Relaxed structures: Bi2InSe4I

One point defect at a time was put into Bi2InSe4I: Se vacancy (next to 2 Bi and 1 In); Se-on-Bi antisite; In-on-Bi antisite. The perfect cell has 24 atoms. Its lattice was held, and the atoms relaxed.

A neutral Se vacancy (next to 2 Bi and 1 In) in Bi2InSe4I (C2/m), 24-atom cell, relaxed in r2SCAN:
23
Lattice="-6.6638 -6.1264 -0.1548 -6.6638 6.1264 -0.1548 4.8856 0 -8.7873" pbc="T T T"
In -8.205 0 -8.465
Se -3.67 0 -8.49
Se -3.762 -3.952 -8.336
Se -3.762 3.952 -8.336
Bi -5.584 -2.214 -7.166
Bi -5.584 2.214 -7.166
Bi 0.922 0 -6.789
Se -0.947 -2.046 -6.457
Se -0.947 2.046 -6.457
I -4.302 -4.062 -4.608
I -3.984 0 -4.574
I -4.302 4.062 -4.608
Se -7.556 -2.038 -2.777
Se -7.556 2.038 -2.777
Bi -9.433 0 -2.339
Bi -2.761 -1.996 -2.121
Se -0.811 0 -2.105
Bi -2.761 1.996 -2.121
Se -4.827 -4.028 -0.792
Se -4.827 4.028 -0.792
Se -4.783 0 -0.706
In -6.646 -2.018 -0.25
In -6.646 2.018 -0.25

A neutral Se vacancy (next to 2 Bi and 1 In) in Bi2InSe4I (C2/m), 24-atom cell, relaxed in PBEsol:
23
Lattice="-6.5327 -6.0942 -0.2563 -6.5327 6.0942 -0.2563 4.6468 0 -8.41" pbc="T T T"
In -8.177 0 -8.299
Se -3.789 0 -8.227
Se -3.83 -3.962 -8.1
Se -3.83 3.962 -8.1
Bi -5.636 -2.167 -6.937
Bi -5.636 2.167 -6.937
Bi 0.771 0 -6.491
Se -1.119 -2.033 -6.159
Se -1.119 2.033 -6.159
I -4.276 -4.037 -4.503
I -4.056 0 -4.528
I -4.276 4.037 -4.503
Se -7.371 -2.015 -2.88
Se -7.371 2.015 -2.88
Bi -9.288 0 -2.463
Bi -2.699 -1.994 -2.149
Se -0.732 0 -2.114
Bi -2.699 1.994 -2.149
Se -4.701 -4.006 -0.873
Se -4.701 4.006 -0.873
Se -4.665 0 -0.777
In -6.525 -2.005 -0.338
In -6.525 2.005 -0.338

A neutral Se-on-Bi antisite in Bi2InSe4I (C2/m), 24-atom cell, relaxed in r2SCAN:
24
Lattice="-6.6638 -6.1264 -0.1548 -6.6638 6.1264 -0.1548 4.8856 0 -8.7873" pbc="T T T"
In -1.696 -2.162 -8.932
In -1.696 2.162 -8.932
Se -3.602 0 -8.578
Se -3.698 -4.082 -8.422
Se -3.698 4.082 -8.422
Bi -5.768 -2.083 -6.914
Bi -5.768 2.083 -6.914
Bi 0.955 0 -6.736
Se -7.645 0 -6.506
Se -0.984 -2.027 -6.339
Se -0.984 2.027 -6.339
I -4.053 0 -4.775
I -4.384 -4.066 -4.564
I -4.384 4.066 -4.564
Se -7.514 -2.153 -2.741
Se -7.514 2.153 -2.741
Se -0.922 0 -2.554
Se -8.719 0 -2.162
Bi -2.821 -2.018 -2.11
Bi -2.821 2.018 -2.11
Se -4.817 -4.114 -0.679
Se -4.85 0 -0.687
Se -4.817 4.114 -0.679
In -0.002 0 -0.001

A neutral Se-on-Bi antisite in Bi2InSe4I (C2/m), 24-atom cell, relaxed in PBEsol:
24
Lattice="-6.5327 -6.0942 -0.2563 -6.5327 6.0942 -0.2563 4.6468 0 -8.41" pbc="T T T"
In -1.807 -2.158 -8.644
In -1.807 2.158 -8.644
Se -3.787 -4.079 -8.186
Se -3.715 0 -8.172
Se -3.787 4.079 -8.186
Bi -5.757 -2.065 -6.759
Bi -5.757 2.065 -6.759
Bi 0.811 0 -6.461
Se -7.652 0 -6.369
Se -1.121 -2.032 -6.055
Se -1.121 2.032 -6.055
I -3.991 0 -4.707
I -4.403 -4.037 -4.427
I -4.403 4.037 -4.427
Se -7.379 -2.058 -2.826
Se -7.379 2.058 -2.826
Se -0.852 0 -2.593
Bi -2.779 -2.001 -2.171
Se -8.655 0 -2.169
Bi -2.779 2.001 -2.171
Se -4.659 -4.091 -0.796
Se -4.745 0 -0.783
Se -4.659 4.091 -0.796
In 0.017 0 -0.039

A neutral In-on-Bi antisite in Bi2InSe4I (C2/m), 24-atom cell, relaxed in r2SCAN:
24
Lattice="-6.6638 -6.1264 -0.1548 -6.6638 6.1264 -0.1548 4.8856 0 -8.7873" pbc="T T T"
Se -3.619 -4.093 -8.458
Se -3.619 4.093 -8.458
Se -3.525 0 -8.188
Bi -5.649 -2.018 -6.947
Bi -5.649 2.018 -6.947
Bi 0.989 0 -6.817
Se -7.578 0 -6.566
Se -0.895 -2.087 -6.471
Se -0.895 2.087 -6.471
I -4.288 -4.088 -4.568
I -4.288 4.088 -4.568
I -4.353 0 -4.477
Se -7.662 -1.935 -2.714
Se -7.662 1.935 -2.714
Se -0.872 0 -2.611
Bi -2.764 -2.051 -2.161
Bi -2.764 2.051 -2.161
In -9.381 0 -1.856
Se -4.696 -4.19 -0.75
Se -4.776 0 -0.7
Se -4.696 4.19 -0.75
In -6.668 -2.032 -0.218
In -6.668 2.032 -0.218
In 0.006 0 -0.04

A neutral In-on-Bi antisite in Bi2InSe4I (C2/m), 24-atom cell, relaxed in PBEsol:
24
Lattice="-6.5327 -6.0942 -0.2563 -6.5327 6.0942 -0.2563 4.6468 0 -8.41" pbc="T T T"
Se -3.734 -4.064 -8.19
Se -3.734 4.064 -8.19
Se -3.649 0 -8.004
Bi -5.675 -2.014 -6.754
Bi -5.675 2.014 -6.754
Bi 0.828 0 -6.501
Se -7.606 0 -6.371
Se -1.069 -2.066 -6.175
Se -1.069 2.066 -6.175
I -4.253 -4.098 -4.432
I -4.305 0 -4.391
I -4.253 4.098 -4.432
Se -7.45 -1.95 -2.853
Se -7.45 1.95 -2.853
Se -0.821 0 -2.599
Bi -2.732 -2.04 -2.186
Bi -2.732 2.04 -2.186
In -9.167 0 -2.102
Se -4.602 -4.147 -0.806
Se -4.648 0 -0.767
Se -4.602 4.147 -0.806
In -6.526 -2.039 -0.33
In -6.526 2.039 -0.33
In -0.009 0 -0.016
